Relaxed point defects in BaZnO2 (P3121)

Each is one defect in a periodic cell, named by the atoms that it adds and removes. Nearby atoms may have rearranged, and its site needn't be the most stable one. Unless it was free, the lattice is the bulk crystal's, which may come from another functional.

One O vacancy (Ba18O35Zn18), relaxed in r2SCAN:
71
Lattice="-8.8201 -5.0923 0 8.8201 -5.0923 0 0 0 13.4586" pbc="T T T"
Ba -3.958 -6.85 0.003
Ba -1.011 -1.756 0.037
O -5.075 -4.432 0.237
O 0.821 -4.487 0.343
O 6.685 -4.472 0.295
Zn -1.227 -8.088 1.097
Zn -4.161 -2.986 1.117
Zn 1.701 -2.989 1.144
O 0.494 -8.069 1.965
O -2.445 -3.002 1.976
O 3.436 -2.928 1.951
Ba -6.739 -5.123 2.246
Ba 4.93 -5.108 2.239
Ba -0.925 -5.165 2.314
O -2.461 -7.322 2.529
O 3.444 -7.298 2.53
O 0.49 -2.144 2.529
Zn -4.194 -7.268 3.391
Zn 1.723 -7.236 3.366
Zn -1.234 -2.189 3.375
O -5.039 -5.763 4.242
O 6.677 -5.802 4.2
O 0.774 -5.845 4.281
Ba -0.963 -8.559 4.38
Ba -3.923 -3.373 4.513
Ba 1.787 -3.421 4.527
O 1.63 -8.711 4.751
O -1.253 -3.659 4.786
O 4.454 -3.648 4.762
Zn -6.389 -5.116 5.61
Zn 5.409 -5.082 5.599
Zn -0.677 -5.349 5.756
O 4.664 -6.615 6.493
O 1.629 -1.541 6.479
Ba -4.097 -6.906 6.722
Ba 1.995 -6.824 6.712
Ba -1.037 -1.807 6.728
O 6.762 -4.304 6.906
O 0.776 -4.472 7.034
O -5.086 -4.443 7.029
Zn -1.195 -7.793 7.63
Zn -4.155 -2.997 7.885
Zn 1.695 -3.014 7.878
O 0.469 -7.924 8.653
O 3.429 -2.987 8.709
O -2.438 -2.898 8.743
Ba 5.051 -5.083 8.941
Ba -6.853 -5.068 8.966
O -2.465 -7.162 9.117
Ba -0.871 -5.018 9.083
O 3.454 -7.214 9.257
O 0.507 -2.183 9.283
Zn -4.156 -7.179 10.047
Zn 1.717 -7.183 10.073
Zn -1.206 -2.099 10.142
O -5.088 -5.737 10.903
O 6.729 -5.707 10.944
O 0.85 -5.737 11.001
Ba -1.049 -8.373 11.133
Ba -3.968 -3.329 11.22
Ba 1.979 -3.34 11.233
O 1.583 -8.695 11.44
O -1.319 -3.575 11.534
O 4.643 -3.543 11.46
Zn -6.399 -5.102 12.312
Zn 5.402 -5.086 12.336
Zn -0.48 -5.078 12.397
O -1.326 -6.624 13.172
O 4.554 -6.596 13.184
O 1.63 -1.533 13.182
Ba 1.908 -6.898 13.446
